Relaxed point defects in Ca2OSe (Pmmm)

Each is one defect in a periodic cell, named by the atoms that it adds and removes. Nearby atoms may have rearranged, and its site needn't be the most stable one. Unless it was free, the lattice is the bulk crystal's, which may come from another functional.

O in place of one Ca atom (Ca35O19Se18, charge -1, atomic moments summing to 0.7 μB), loosely relaxed in r2SCAN:
72
Lattice="3.8415 -9.1753 0 11.5245 0 0 0 4.5877 13.7418" pbc="T T T"
Ca 7.69 -9.152 0.004
O 3.861 -2.27 0.005
O 7.684 -2.269 0.012
O 11.538 -2.27 0.036
Ca 5.755 -6.868 1.539
Ca 9.624 -6.864 1.543
Ca 13.469 -6.821 1.488
Ca 9.611 -2.295 1.536
O 9.6 0.023 1.484
O 5.775 -4.565 1.592
O 9.614 -4.574 1.616
O 13.443 -4.552 1.597
Ca 1.922 -2.268 1.575
Ca 5.78 -2.272 1.559
O 1.925 0.015 1.601
O 5.778 0.025 1.608
Ca 9.613 0.096 3.695
Se 3.834 -6.866 3.799
Se 7.677 -6.872 3.896
Se 11.543 -6.865 3.898
Ca 5.722 -4.608 3.895
Ca 9.603 -4.586 3.895
Ca 13.492 -4.606 3.902
Se 3.847 -2.269 3.884
Se 7.694 -2.277 3.877
Se 11.493 -2.269 3.933
Ca 1.868 0.046 3.917
Ca 5.761 0.025 3.896
Se 9.83 -0.381 6.517
Ca 7.689 -2.387 6.847
Ca 11.708 -6.859 6.92
Se 9.621 -4.655 6.871
Se 13.598 -4.587 6.869
Se 5.786 -4.53 6.861
Ca 11.692 -2.507 6.922
Ca 3.918 -2.286 6.863
Se 1.918 -0.123 6.88
Se 5.837 0.022 6.855
Ca 3.712 2.259 6.867
O 9.229 0.758 7.76
Ca 5.753 -4.602 9.834
Ca 13.527 -4.614 9.835
Se 3.876 -2.256 9.839
Se 7.721 -2.26 9.81
Ca 5.814 0.042 9.84
Ca 1.909 0.054 9.837
Ca 9.671 0.077 9.847
Se 3.857 2.301 9.83
Ca 9.609 -4.571 9.858
Se 11.544 -2.289 9.851
Se 11.57 2.315 9.933
Se 7.674 2.382 9.92
O 5.801 -4.558 12.14
O 9.59 -4.556 12.147
O 13.47 -4.552 12.127
Ca 13.476 -2.269 12.143
O 5.785 0.028 12.134
Ca 5.787 -2.27 12.158
Ca 9.6 -2.257 12.174
O 1.947 0.018 12.151
O 9.606 0.032 12.19
Ca 1.93 2.317 12.197
Ca 5.767 2.323 12.197
Ca 9.63 2.325 12.188
Ca 3.851 -4.563 13.71
Ca 11.541 -4.56 13.699
O 3.861 -2.265 13.693
O 7.7 -2.271 13.733
O 11.524 -2.265 13.725
Ca 3.864 0.029 13.732
Ca 7.688 0.023 13.738
Ca 11.533 0.026 13.718

O in place of one Ca atom (Ca35O19Se18, charge -3, atomic moments summing to 0.7 μB), relaxed in r2SCAN:
72
Lattice="3.8415 -9.1753 0 11.5245 0 0 0 4.5877 13.7418" pbc="T T T"
Ca 11.423 -4.622 0.078
Ca 7.584 0.032 0.097
Ca 5.684 -6.86 0.787
O 1.834 0.026 1.322
O 5.668 -4.568 1.366
Ca 13.369 -6.868 1.505
Ca 5.606 -2.311 1.499
Ca 9.521 -2.311 1.492
Ca 1.877 -2.23 1.468
O 9.586 -4.615 1.641
O 13.346 -4.532 1.554
O 9.501 -0.028 1.575
Ca 9.119 -6.913 1.726
O 5.785 -0.01 1.667
O 6.908 -6.87 2.636
Ca 6.032 -4.98 3.543
Ca 2.183 0.401 3.522
Se 3.824 -6.871 3.839
Ca 13.562 -4.547 3.799
Se 3.851 -2.22 3.831
Se 11.595 -2.23 3.835
Ca 9.697 0.002 3.819
Se 11.629 -6.883 3.891
Ca 9.811 -4.537 3.895
Se 7.733 -2.405 3.87
Ca 5.952 -0.1 3.916
Se 8.213 -6.9 4.481
Ca 3.843 -6.859 6.762
Se 5.756 -4.612 6.822
Se 13.425 -4.584 6.777
Ca 3.855 -2.298 6.774
Ca 11.556 -2.237 6.789
Se 1.929 0.047 6.768
Se 9.602 0 6.802
Ca 7.633 2.262 6.814
Se 9.662 -4.541 6.906
Ca 7.684 -2.356 6.857
Se 5.789 -0.076 6.961
Ca 3.805 2.312 7.137
Se 3.708 -2.302 9.699
Se 11.5 -2.274 9.74
Se 11.482 2.293 9.728
Ca 9.599 -4.556 9.832
Ca 13.411 -4.597 9.756
Se 7.747 -2.321 9.787
Ca 1.887 -0.009 9.76
Ca 9.563 -0.01 9.792
Se 7.628 2.27 9.775
Se 3.809 2.307 9.945
Ca 5.703 -4.383 9.963
Ca 5.734 -0.257 10.029
O 13.415 -4.61 12.003
O 1.87 -0.013 12.011
O 5.643 -4.721 12.096
O 9.599 -4.575 12.09
Ca 13.375 -2.306 12.111
O 9.569 0.026 12.062
Ca 1.77 2.234 12.123
Ca 9.541 2.309 12.13
Ca 9.645 -2.276 12.194
O 5.719 0.114 12.155
Ca 5.761 2.33 12.153
Ca 7.526 -4.548 13.405
Ca 15.307 -4.555 13.544
Ca 3.792 -0.012 13.525
Ca 7.587 -0.029 13.522
O 7.873 -2.297 13.617
O 11.564 -2.295 13.623
O 3.494 -2.285 13.723
O 3.775 2.319 13.68
O 7.671 2.302 13.68
O 11.412 2.278 13.678

Se in place of one Ca atom (Ca35O18Se19, charge +2), loosely relaxed in r2SCAN:
72
Lattice="3.8415 -9.1753 0 11.5245 0 0 0 4.5877 13.7418" pbc="T T T"
Ca 11.295 -9.171 0
O 7.662 -6.884 0
O 3.817 -2.32 -0.001
Ca 3.825 -0.008 0.002
O 9.92 0.012 1.291
Ca 5.755 -6.958 1.574
Ca 9.532 -6.86 1.575
Ca 13.345 -6.805 1.584
O 5.711 -4.627 1.575
O 9.608 -4.578 1.6
O 13.404 -4.568 1.568
Ca 9.52 -2.358 1.58
Ca 5.692 -2.323 1.575
Ca 1.902 -2.222 1.562
O 5.782 -0.005 1.58
O 2.086 -0.004 1.697
Se 3.83 -6.905 3.875
Se 7.692 -6.856 3.917
Se 11.551 -6.934 3.884
Ca 5.763 -4.607 3.886
Ca 9.626 -4.592 3.923
Ca 13.456 -4.558 3.883
Se 3.85 -2.316 3.907
Se 11.521 -2.267 3.889
Se 7.709 -2.24 3.876
Ca 5.756 -0.002 3.897
Ca 1.981 0 3.953
Ca 9.673 0.003 4.09
Se 5.779 -4.587 6.844
Se 13.455 -4.595 6.808
Ca 3.876 -6.875 6.858
Se 9.621 -4.581 6.87
Ca 3.869 -2.277 6.862
Ca 7.686 -2.299 6.869
Ca 11.541 -2.302 6.878
Se 1.926 -0.002 6.888
Se 5.784 0.002 6.861
Se 9.623 0.004 6.922
Ca 3.862 2.292 6.877
Ca 7.678 2.29 6.878
Ca 13.514 -4.589 9.641
Ca 5.819 -4.588 9.78
Ca 9.598 -4.592 9.841
Se 7.691 -2.274 9.823
Ca 1.928 0.033 9.836
Ca 5.765 -0.021 9.844
Ca 9.628 -0.009 9.842
Se 3.846 2.274 9.832
Se 11.513 2.322 9.848
Se 11.547 -2.355 9.861
Se 3.828 -2.315 9.854
Se 7.706 2.342 9.865
O 5.92 -4.59 12.038
Ca 13.344 -2.211 12.145
O 9.624 -4.592 12.157
Ca 5.747 -2.37 12.161
Ca 9.528 -2.276 12.172
O 1.875 0.022 12.162
O 5.709 -0.038 12.156
O 9.604 0.012 12.15
Ca 9.515 2.238 12.162
Ca 5.687 2.268 12.162
Ca 1.893 2.366 12.17
O 13.766 -4.573 12.443
Se 14.984 -4.561 13.736
O 3.648 -2.502 13.734
O 11.524 -2.286 13.739
Ca 3.796 -0.008 13.735
Ca 7.576 -0.014 13.737
Ca 11.475 0.032 13.739
O 7.677 2.311 13.739
O 11.347 2.471 13.735

Se in place of one Ca atom (Ca35O18Se19, charge -2), loosely relaxed in r2SCAN:
72
Lattice="3.8415 -9.1753 0 11.5245 0 0 0 4.5877 13.7418" pbc="T T T"
Ca 11.507 -9.154 0.008
Ca 3.885 -4.624 0.079
Ca 7.622 -4.636 0.167
Se 5.406 -8.113 1.456
Ca 13.505 -6.88 1.538
Ca 9.621 -6.837 1.54
O 5.732 -4.443 1.504
Ca 9.623 -2.234 1.533
O 9.606 -4.53 1.62
O 13.445 -4.532 1.612
Ca 1.936 -2.246 1.569
Ca 5.74 -2.246 1.61
O 5.85 0.038 1.589
O 9.473 0.021 1.588
O 2.834 -0.201 2.022
Ca 5.701 -4.866 3.647
Se 11.479 -6.845 3.891
Ca 13.415 -4.557 3.9
Ca 9.582 -4.537 3.896
Se 7.665 -2.29 3.901
Se 11.533 -2.195 3.872
Ca 5.683 0.02 3.874
Ca 9.531 0.037 3.87
Se 7.783 -6.817 4.036
Se 3.865 -2.386 3.974
Ca 1.933 0.215 4.035
Se 3.64 -6.842 4.122
Ca 11.503 -6.887 6.825
Ca 11.507 -2.243 6.826
Ca 7.676 -6.838 6.908
Ca 15.33 -6.822 6.933
Se 5.759 -4.592 6.864
Se 9.608 -4.55 6.89
Se 13.376 -4.541 6.886
Ca 3.834 -2.314 6.877
Ca 7.639 -2.301 6.853
Se 1.907 0.034 6.932
Se 5.737 0.001 6.896
Se 9.567 -0.005 6.868
Se 11.5 -2.267 9.743
Ca 13.381 -4.576 9.792
Ca 5.746 -4.507 9.85
Se 7.685 -2.299 9.841
Ca 9.591 0.012 9.814
Se 7.629 2.256 9.794
Ca 9.589 -4.593 9.863
Se 3.789 -2.292 9.862
Ca 5.741 -0.101 9.925
Ca 1.896 0.048 9.854
Se 3.847 2.295 9.86
Se 11.492 2.351 9.87
O 13.278 -4.591 12.023
O 5.729 -4.585 12.072
O 9.658 -4.619 12.109
Ca 9.696 -2.249 12.12
Ca 13.306 -2.22 12.119
O 9.696 0.039 12.062
O 1.831 0.061 12.096
Ca 9.472 2.255 12.15
O 5.758 -0.043 12.171
Ca 5.77 2.249 12.225
Ca 1.977 2.319 12.199
Ca 5.836 -2.317 12.543
Ca 15.178 -4.564 13.302
O 3.517 -2.277 13.553
O 8.031 -2.26 13.574
Ca 7.855 -4.524 13.739
O 11.526 -2.248 13.721
Ca 11.529 0.057 13.724
O 3.84 2.312 13.699
O 7.69 2.283 13.72
O 11.513 2.363 13.736

Se in place of one Ca atom (Ca35O18Se19, charge -4), relaxed in r2SCAN:
72
Lattice="3.8415 -9.1753 0 11.5245 0 0 0 4.5877 13.7418" pbc="T T T"
O 3.783 -2.177 0.004
Ca 11.598 -4.482 0.068
Ca 3.941 0.149 0.464
O 5.724 -4.37 1.179
Se 5.27 -8.012 1.545
Ca 13.819 -6.881 1.52
Ca 9.746 -6.778 1.533
Ca 9.629 -2.205 1.499
O 6.01 0.103 1.525
O 9.53 0.061 1.519
O 13.516 -4.561 1.602
O 9.659 -4.489 1.616
Ca 5.667 -2.241 1.725
Ca 2.333 -2.287 1.878
O 3.652 -0.664 2.671
Ca 5.585 -5.415 3.051
Ca 5.501 -0.044 3.766
Ca 9.491 0.022 3.826
Se 11.467 -6.86 3.89
Ca 13.382 -4.703 3.946
Ca 9.574 -4.48 3.893
Se 7.712 -2.234 3.877
Se 11.617 -2.215 3.866
Ca 2.086 0.209 3.995
Se 7.842 -6.728 4.095
Se 4.134 -3.136 4.143
Se 3.575 -7.001 4.265
Ca 7.593 -2.332 6.822
Ca 11.491 -2.219 6.801
Se 5.689 -0.031 6.844
Ca 7.615 2.253 6.801
Ca 7.656 -6.804 6.938
Se 13.323 -4.587 6.908
Se 9.603 -4.527 6.881
Ca 3.822 -2.421 6.857
Se 1.917 0.02 6.923
Se 9.519 -0.025 6.872
Ca 15.338 -6.819 6.991
Se 5.766 -4.639 7.058
Se 11.437 -2.218 9.699
Ca 13.338 -4.544 9.782
Se 7.637 -2.277 9.838
Se 3.713 -2.242 9.783
Ca 9.515 0.018 9.81
Ca 1.862 0.13 9.85
Se 7.592 2.283 9.761
Ca 9.545 -4.574 9.851
Ca 5.682 -4.442 9.909
Ca 5.691 -0.072 9.878
Se 3.801 2.334 9.917
Se 11.447 2.362 9.869
O 13.256 -4.541 11.983
Ca 13.18 -2.168 12.042
O 9.56 0.045 12.04
O 9.7 -4.588 12.055
O 5.572 -4.494 12.091
Ca 9.625 -2.267 12.136
O 5.733 0.006 12.061
O 1.785 0.167 12.079
Ca 9.503 2.291 12.125
Ca 5.761 2.335 12.289
Ca 1.872 2.449 12.306
Ca 5.77 -2.28 12.663
O 3.411 -2.151 13.293
Ca 15.106 -4.485 13.367
Ca 3.809 0.053 13.54
O 11.475 -2.184 13.645
O 11.362 2.39 13.617
Ca 11.531 -4.521 13.716
O 8.03 -2.234 13.662
Ca 7.696 0.017 13.74
O 7.748 2.334 13.68

Se in place of one Ca atom (Ca35O18Se19, charge -1, atomic moments summing to 0.7 μB), loosely relaxed in r2SCAN:
72
Lattice="3.8415 -9.1753 0 11.5245 0 0 0 4.5877 13.7418" pbc="T T T"
O 11.518 -2.23 0.018
Ca 3.885 -4.615 0.104
Ca 7.596 -4.63 0.175
Se 5.236 -7.947 1.496
Ca 13.411 -6.88 1.506
Ca 9.594 -6.842 1.538
O 5.733 -4.418 1.525
Ca 9.606 -2.259 1.526
O 9.589 -4.545 1.623
O 13.453 -4.541 1.621
Ca 1.927 -2.275 1.56
Ca 5.743 -2.23 1.603
O 5.816 0.045 1.6
O 9.478 0.007 1.553
O 2.605 -0.094 1.938
Ca 5.781 -4.806 3.667
Ca 9.557 0 3.841
Se 11.537 -6.844 3.895
Ca 13.45 -4.56 3.886
Ca 9.617 -4.547 3.904
Se 7.685 -2.307 3.899
Se 11.566 -2.199 3.875
Ca 5.781 0.027 3.898
Se 3.781 -6.915 3.981
Se 7.785 -6.856 4.029
Se 3.876 -2.332 3.964
Ca 2.056 0.071 4.129
Se 13.424 -4.582 6.832
Ca 11.515 -2.265 6.835
Se 9.609 0.016 6.828
Ca 7.68 2.277 6.844
Ca 3.848 -6.842 6.933
Ca 7.709 -6.829 6.937
Se 5.774 -4.598 6.859
Se 9.639 -4.559 6.882
Ca 3.874 -2.333 6.901
Ca 7.675 -2.305 6.856
Se 5.753 -0.01 6.894
Se 1.939 0.017 6.959
Se 11.504 -2.273 9.739
Ca 13.384 -4.582 9.774
Se 7.676 -2.297 9.842
Ca 9.604 0.011 9.788
Se 7.632 2.257 9.793
Ca 9.593 -4.594 9.857
Ca 5.749 -4.514 9.89
Se 3.803 -2.3 9.869
Ca 5.738 -0.079 9.912
Ca 1.901 0.055 9.868
Se 3.834 2.31 9.884
Se 11.501 2.357 9.869
O 13.268 -4.594 12.015
O 9.693 0.039 12.048
O 9.635 -4.616 12.115
Ca 9.658 -2.241 12.122
Ca 13.304 -2.214 12.109
O 1.818 0.064 12.112
Ca 9.438 2.245 12.132
O 5.716 -4.558 12.183
O 5.746 -0.027 12.173
Ca 1.957 2.321 12.217
Ca 5.754 2.251 12.22
Ca 5.814 -2.278 12.487
Ca 15.098 -4.581 13.341
O 3.508 -2.272 13.571
O 7.98 -2.265 13.582
Ca 11.482 -4.571 13.727
Ca 7.841 -4.526 13.717
O 11.511 -2.25 13.717
Ca 11.501 0.056 13.698
O 3.82 2.32 13.734
O 7.679 2.283 13.714

Se in place of one Ca atom (Ca35O18Se19, charge -3, atomic moments summing to 0.8 μB), relaxed in r2SCAN:
72
Lattice="3.8415 -9.1753 0 11.5245 0 0 0 4.5877 13.7418" pbc="T T T"
Ca 7.682 -4.593 0.021
Ca 11.564 -4.48 0.034
Ca 7.927 -9.076 0.082
O 5.743 -4.434 1.293
Se 5.539 -8.301 1.505
Ca 9.666 -6.8 1.54
Ca 13.544 -6.837 1.507
Ca 9.62 -2.224 1.514
O 5.942 0.073 1.508
O 9.53 0.05 1.528
O 9.63 -4.508 1.614
O 13.457 -4.495 1.602
Ca 5.716 -2.256 1.629
Ca 2.173 -2.176 1.743
O 3.507 -0.678 2.734
Ca 5.684 -5.158 3.322
Ca 5.48 -0.055 3.766
Ca 9.494 0.022 3.827
Se 11.47 -6.859 3.876
Ca 13.375 -4.62 3.909
Ca 9.583 -4.497 3.9
Se 7.67 -2.267 3.857
Se 11.58 -2.201 3.887
Se 3.61 -6.924 4.127
Se 7.833 -6.767 4.108
Se 4.057 -2.865 4.117
Ca 1.964 0.224 4.102
Ca 7.604 -2.319 6.815
Ca 11.474 -2.231 6.82
Se 9.525 -0.001 6.848
Ca 7.606 2.268 6.802
Ca 7.661 -6.807 6.949
Ca 15.311 -6.818 6.936
Se 13.336 -4.576 6.892
Se 9.596 -4.531 6.892
Ca 3.809 -2.377 6.901
Se 5.689 -0.027 6.852
Se 5.739 -4.627 6.952
Se 1.899 0.03 6.962
Se 11.467 -2.231 9.722
Ca 13.356 -4.552 9.79
Se 3.737 -2.252 9.821
Se 7.661 -2.278 9.825
Ca 9.54 0.033 9.795
Se 7.6 2.284 9.769
Se 11.461 2.36 9.843
Ca 9.551 -4.569 9.854
Ca 5.697 -4.455 9.875
Ca 5.709 -0.097 9.891
Ca 1.87 0.115 9.868
Se 3.81 2.328 9.901
O 13.276 -4.548 12.008
O 9.616 0.058 12.042
O 9.649 -4.592 12.091
O 5.614 -4.51 12.059
Ca 9.688 -2.225 12.115
Ca 13.262 -2.183 12.072
O 5.744 -0.021 12.099
O 1.812 0.133 12.1
Ca 9.514 2.296 12.134
Ca 5.774 2.276 12.222
Ca 1.88 2.423 12.269
Ca 5.777 -2.3 12.677
Ca 15.116 -4.497 13.432
O 3.441 -2.196 13.462
O 8.054 -2.234 13.59
O 11.389 2.386 13.646
Ca 11.526 -4.54 13.717
O 11.526 -2.202 13.701
Ca 3.821 0.025 13.668
O 7.709 2.317 13.69
O 3.826 2.373 13.714

Ca in place of one O atom (Ca37O17Se18, charge +2), relaxed in r2SCAN:
72
Lattice="3.8415 -9.1753 0 11.5245 0 0 0 4.5877 13.7418" pbc="T T T"
Ca 11.475 -4.398 0.016
Ca 11.528 -0.062 1.451
Ca 6.048 -6.877 1.617
Ca 9.611 -6.812 1.57
Ca 13.172 -6.82 1.6
O 5.791 -4.608 1.576
O 13.416 -4.552 1.582
O 9.59 -4.507 1.593
Ca 2.17 -2.31 1.591
Ca 5.763 -2.304 1.567
Ca 9.358 -2.26 1.592
O 5.761 0.024 1.584
O 2.203 -0.007 1.779
O 9.327 0.04 1.768
Se 3.839 -6.993 3.769
Se 11.525 -2.134 3.775
Se 11.472 -6.795 3.948
Ca 5.748 -4.621 3.889
Ca 13.444 -4.569 3.884
Ca 9.615 -4.508 3.914
Se 3.882 -2.338 3.949
Se 7.633 -2.305 3.935
Ca 5.757 0.019 3.873
Se 7.748 -6.82 3.96
Ca 2.099 0.016 4.068
Ca 9.426 0.048 4.052
Ca 3.839 -6.857 6.848
Se 5.763 -4.602 6.81
Se 13.429 -4.56 6.786
Ca 11.51 -2.226 6.808
Se 5.747 -0.01 6.847
Ca 7.715 -6.861 6.875
Ca 11.49 -6.853 6.865
Se 9.613 -4.53 6.878
Ca 3.852 -2.315 6.913
Ca 7.679 -2.27 6.853
Se 1.932 0.023 6.935
Se 9.599 0.061 6.907
Ca 5.944 -4.578 9.662
Ca 13.262 -4.545 9.652
Se 11.478 -2.19 9.748
Ca 9.609 -4.548 9.849
Se 7.746 -2.226 9.761
Ca 1.928 0.037 9.842
Ca 5.748 -0.023 9.811
Ca 9.614 0.092 9.832
Se 3.882 2.263 9.806
Se 7.63 2.287 9.789
Se 11.526 2.457 9.927
Se 3.838 -2.401 9.96
O 6.039 -4.584 11.95
O 13.16 -4.537 11.939
O 9.608 -4.553 12.135
Ca 6.063 -2.279 12.094
Ca 13.145 -2.222 12.11
O 1.908 0.037 12.147
O 5.788 -0.014 12.134
O 9.591 0.085 12.144
Ca 5.765 2.29 12.147
Ca 9.4 2.339 12.148
Ca 9.616 -2.216 12.154
Ca 2.107 2.289 12.164
Ca 3.835 -4.594 12.251
Ca 7.804 -4.581 13.724
Ca 11.41 -4.538 13.728
O 7.779 -2.267 13.729
O 11.431 -2.187 13.732
Ca 3.902 -0.082 13.702
Ca 7.679 0.031 13.727
O 3.907 2.251 13.734
O 7.622 2.327 13.733
O 11.499 2.668 13.701

Ca in place of one O atom (Ca37O17Se18, charge +4), loosely relaxed in r2SCAN:
72
Lattice="3.8415 -9.1753 0 11.5245 0 0 0 4.5877 13.7418" pbc="T T T"
Ca 11.441 -9.158 0.006
O 7.746 -6.91 0.033
O 11.482 -6.806 0.006
Ca 11.484 -4.456 0.004
O 3.91 -2.346 0.032
O 7.652 -2.294 0
O 4.112 -7.312 0.123
O 11.817 -1.868 0.127
Ca 11.48 -0.014 1.526
Ca 9.6 -6.859 1.576
Ca 13.217 -6.855 1.607
Ca 5.933 -6.727 1.566
O 5.773 -4.597 1.607
O 13.488 -4.646 1.648
O 9.612 -4.538 1.6
Ca 2.118 -2.517 1.566
Ca 5.743 -2.31 1.57
Ca 9.351 -2.305 1.629
O 5.739 0.001 1.565
O 9.375 0.005 1.752
Se 3.905 -7.103 3.773
Se 11.595 -2.077 3.756
Se 7.667 -6.936 3.9
Se 11.489 -6.83 3.934
Ca 5.748 -4.59 3.938
Ca 9.611 -4.567 3.912
Se 3.817 -2.261 3.924
Se 7.647 -2.334 3.945
Ca 5.765 -0.009 3.889
Ca 13.464 -4.629 3.959
Ca 9.407 0.011 4.1
Ca 2.045 0 4.477
Se 5.78 -4.623 6.839
Se 13.461 -4.589 6.83
Se 9.632 -4.563 6.855
Ca 7.703 -2.286 6.888
Ca 11.521 -2.274 6.874
Se 5.759 -0.035 6.854
Se 9.636 0.034 6.926
Ca 3.907 2.3 6.918
Ca 7.674 2.281 6.876
Ca 3.883 -2.344 6.987
Ca 0.015 2.307 6.974
Se 1.945 -0.001 7.139
Ca 5.991 -4.605 9.718
Ca 13.328 -4.573 9.714
Ca 9.66 -4.582 9.823
Se 7.777 -2.253 9.814
Se 11.535 -2.231 9.802
Ca 5.791 -0.062 9.816
Ca 9.664 0.06 9.837
Se 7.677 2.256 9.791
Se 3.924 2.24 9.85
Se 3.877 -2.433 10.031
Ca 1.975 0.011 9.967
Se 11.569 2.435 10.028
O 6.122 -4.607 12.021
O 13.239 -4.568 12.042
O 9.711 -4.579 12.108
Ca 9.678 -2.225 12.137
Ca 5.827 2.225 12.136
Ca 9.372 2.324 12.121
Ca 6.024 -2.305 12.155
Ca 13.211 -2.28 12.154
O 5.808 -0.049 12.175
O 9.645 0.069 12.19
Ca 2.144 2.272 12.209
O 1.965 -0.02 12.265
Ca 3.92 -4.58 12.366
Ca 7.979 -4.609 13.505
Ca 3.927 -0.147 13.678
Ca 7.739 0.001 13.722

Ca in place of one O atom (Ca37O17Se18, charge +3, atomic moments summing to 0.3 μB), relaxed in r2SCAN:
72
Lattice="3.8415 -9.1753 0 11.5245 0 0 0 4.5877 13.7418" pbc="T T T"
Ca 11.441 -9.157 0.024
O 7.766 -6.896 0.023
O 11.492 -6.807 0.016
Ca 7.728 -4.587 0.003
Ca 11.497 -4.447 0.02
O 3.924 -2.361 0.023
O 7.657 -2.293 0.012
O 4.028 -7.269 0.08
O 11.708 -1.915 0.075
Ca 11.522 -0.015 1.498
Ca 9.611 -6.854 1.59
Ca 5.948 -6.812 1.578
Ca 13.243 -6.845 1.609
O 5.787 -4.628 1.603
O 13.471 -4.61 1.626
O 9.616 -4.537 1.606
Ca 2.121 -2.43 1.576
Ca 5.75 -2.328 1.584
Ca 9.377 -2.295 1.63
O 5.765 -0.004 1.586
O 9.378 0.015 1.769
Se 3.875 -7.053 3.8
Se 11.56 -2.124 3.785
Se 7.705 -6.892 3.931
Se 11.493 -6.827 3.945
Ca 5.759 -4.622 3.926
Ca 9.621 -4.555 3.924
Ca 13.46 -4.604 3.936
Se 3.851 -2.316 3.947
Ca 5.761 -0.012 3.893
Se 7.647 -2.334 3.954
Ca 9.422 0.015 4.092
Ca 2.063 -0.007 4.313
Se 5.783 -4.62 6.844
Se 13.46 -4.594 6.832
Se 9.636 -4.557 6.881
Ca 7.705 -2.29 6.89
Ca 11.531 -2.265 6.858
Se 5.769 -0.037 6.865
Se 9.629 0.035 6.937
Ca 0.023 2.3 6.927
Ca 3.903 2.295 6.906
Ca 7.673 2.289 6.884
Ca 3.876 -2.341 6.96
Se 1.952 -0.004 7.06
Ca 5.989 -4.608 9.717
Ca 13.323 -4.575 9.715
Se 7.773 -2.251 9.821
Se 11.533 -2.231 9.81
Ca 5.792 -0.057 9.831
Se 3.924 2.236 9.843
Se 7.68 2.258 9.81
Ca 9.654 -4.58 9.85
Ca 1.972 0.003 9.924
Ca 9.665 0.059 9.854
Se 3.88 -2.434 10.012
Se 11.571 2.432 10.002
O 6.105 -4.608 12.007
O 13.235 -4.568 12.029
O 9.679 -4.581 12.137
Ca 6.016 -2.303 12.165
Ca 13.235 -2.274 12.172
Ca 9.668 -2.233 12.163
O 1.969 -0.017 12.229
O 5.809 -0.048 12.172
O 9.642 0.064 12.19
Ca 5.815 2.235 12.158
Ca 2.142 2.263 12.205
Ca 9.405 2.319 12.153
Ca 3.91 -4.578 12.356
Ca 7.929 -4.609 13.594
Ca 3.924 -0.151 13.705

Ca in place of one Se atom (Ca37O18Se17, charge +2), loosely relaxed in r2SCAN:
72
Lattice="3.8415 -9.1753 0 11.5245 0 0 0 4.5877 13.7418" pbc="T T T"
Ca 3.891 -4.716 0.042
Ca 11.482 -4.416 0.05
O 3.905 -2.349 0.046
O 7.624 -2.271 0.05
O 11.508 -1.931 0.042
Ca 3.969 0.004 0.049
Ca 11.406 -9.129 0.057
O 3.851 -7.212 0.054
O 7.737 -6.864 0.052
O 11.476 -6.782 0.054
Ca 7.68 -4.571 0.057
Ca 11.526 0.001 1.451
Ca 5.932 -6.884 1.629
Ca 9.614 -6.817 1.628
Ca 13.288 -6.824 1.617
O 5.76 -4.621 1.628
O 13.461 -4.565 1.621
O 9.587 -4.517 1.646
Ca 2.131 -2.306 1.616
Ca 5.752 -2.312 1.623
Ca 9.403 -2.263 1.633
O 5.766 0.019 1.639
O 2.186 -0.001 1.811
O 9.343 0.047 1.809
Se 11.528 -2.147 3.833
Ca 5.706 -4.63 3.934
Ca 13.442 -4.557 3.922
Ca 5.76 0.019 3.923
Se 7.698 -6.825 3.983
Se 11.522 -6.805 3.971
Ca 9.61 -4.521 3.972
Se 3.868 -2.316 4
Se 7.648 -2.308 3.986
Ca 2.058 0.024 4.097
Ca 9.479 0.065 4.088
Se 13.444 -4.559 6.84
Ca 3.842 -6.85 6.906
Ca 11.493 -6.851 6.911
Se 5.767 -4.597 6.863
Se 9.613 -4.531 6.938
Ca 7.684 -2.266 6.92
Ca 11.514 -2.226 6.875
Se 5.758 -0.008 6.889
Ca 3.876 2.307 6.916
Ca 3.854 -2.303 6.967
Se 1.924 0.029 6.987
Se 9.606 0.065 6.962
Ca 5.938 -4.579 9.743
Ca 13.274 -4.552 9.731
Se 11.495 -2.21 9.837
Se 7.639 2.281 9.847
Ca 9.613 -4.56 9.916
Se 7.733 -2.235 9.855
Ca 1.928 0.019 9.91
Ca 5.754 -0.03 9.862
Ca 9.618 0.074 9.901
Se 3.885 2.26 9.855
Se 3.844 -2.403 10.005
Se 11.527 2.444 9.987
O 6.036 -4.589 12.03
O 13.179 -4.545 12.021
O 9.608 -4.562 12.2
Ca 5.973 -2.284 12.199
Ca 9.62 -2.23 12.22
Ca 13.243 -2.24 12.214
O 1.923 0.022 12.215
O 5.775 -0.028 12.19
O 9.597 0.073 12.215
Ca 2.134 2.28 12.212
Ca 5.761 2.275 12.211
Ca 9.392 2.33 12.205
Ca 3.845 -4.575 12.351
